Relaxed structures: R-3m Bi(0001) on P63/mmc Cd(0001)

3 cells of Bi(0001) on 7 of Cd(0001), with [10-10] along [5-4-10]; the film is strained by +0.7% and +0.7% in the plane and −0.7% along its normal. The learned potential PET-MAD placed the film on the substrate, for up to three pairs of terminations. DFT then relaxed up to 6 Å on each side of the interface, with the rest of the substrate held and the rest of the film rigid, and the same atoms of each slab alone.

The interface (Bi18Cd35), relaxed in r2SCAN+rVV10:
53
Lattice="-1.4905 7.7446 0 -5.9618 -5.1631 0 0 0 38.4" pbc="T T F"
Cd -5.966 -1.722 7.327
Cd -2.986 -1.722 7.327
Cd -4.476 0.86 7.327
Cd -1.495 0.86 7.327
Cd -5.966 3.441 7.327
Cd -2.985 3.441 7.327
Cd -1.495 6.023 7.327
Cd -5.965 -3.441 10.139
Cd -4.474 -0.859 10.139
Cd -1.493 -0.859 10.139
Cd -5.965 1.722 10.139
Cd -2.984 1.722 10.139
Cd -4.474 4.304 10.139
Cd -1.493 4.304 10.139
Cd -5.962 -1.721 12.862
Cd -2.981 -1.721 12.862
Cd -4.471 0.86 12.862
Cd -1.49 0.861 12.862
Cd -5.962 3.442 12.862
Cd -2.981 3.442 12.862
Cd -1.49 6.024 12.862
Cd -5.945 -3.439 15.594
Cd -4.457 -0.865 15.596
Cd -1.47 -0.858 15.585
Cd -5.946 1.718 15.583
Cd -4.458 4.305 15.587
Cd -1.479 4.304 15.584
Cd -2.967 1.719 15.661
Cd -6.001 -1.723 18.446
Cd -2.993 -1.709 18.408
Cd -4.505 0.836 18.428
Cd -1.493 0.864 18.443
Cd -5.975 3.421 18.414
Cd -3.009 3.458 18.427
Cd -1.511 6.027 18.427
Bi -4.552 -2.647 21.386
Bi -3.071 1.658 21.387
Bi -1.573 5.962 21.499
Bi -2.572 -0.924 23.042
Bi -5.523 2.526 23.048
Bi -1.052 3.356 23.036
Bi -5.012 -0.072 25.418
Bi -0.536 0.781 25.417
Bi -3.518 4.228 25.417
Bi -4.501 -2.662 27.022
Bi -3.01 1.641 27.022
Bi -1.52 5.944 27.022
Bi -2.517 -0.934 29.557
Bi -5.498 2.508 29.557
Bi -1.027 3.368 29.557
Bi -4.999 -0.077 31.143
Bi -0.528 0.784 31.143
Bi -3.509 4.226 31.143

The strained slab of R-3m Bi(0001) alone (Bi18), relaxed in r2SCAN+rVV10:
18
Lattice="-1.4905 7.7446 0 -5.9618 -5.1631 0 0 0 23.04" pbc="T T F"
Bi -4.566 -2.644 6.631
Bi -3.073 1.659 6.632
Bi -1.585 5.963 6.631
Bi -2.568 -0.927 8.243
Bi -5.547 2.516 8.242
Bi -1.076 3.378 8.243
Bi -5.042 -0.072 10.7
Bi -0.571 0.789 10.699
Bi -3.552 4.23 10.699
Bi -4.536 -2.657 12.293
Bi -3.046 1.646 12.293
Bi -1.555 5.948 12.293
Bi -2.553 -0.93 14.828
Bi -5.534 2.512 14.828
Bi -1.062 3.373 14.828
Bi -5.035 -0.072 16.414
Bi -0.563 0.789 16.414
Bi -3.544 4.231 16.414
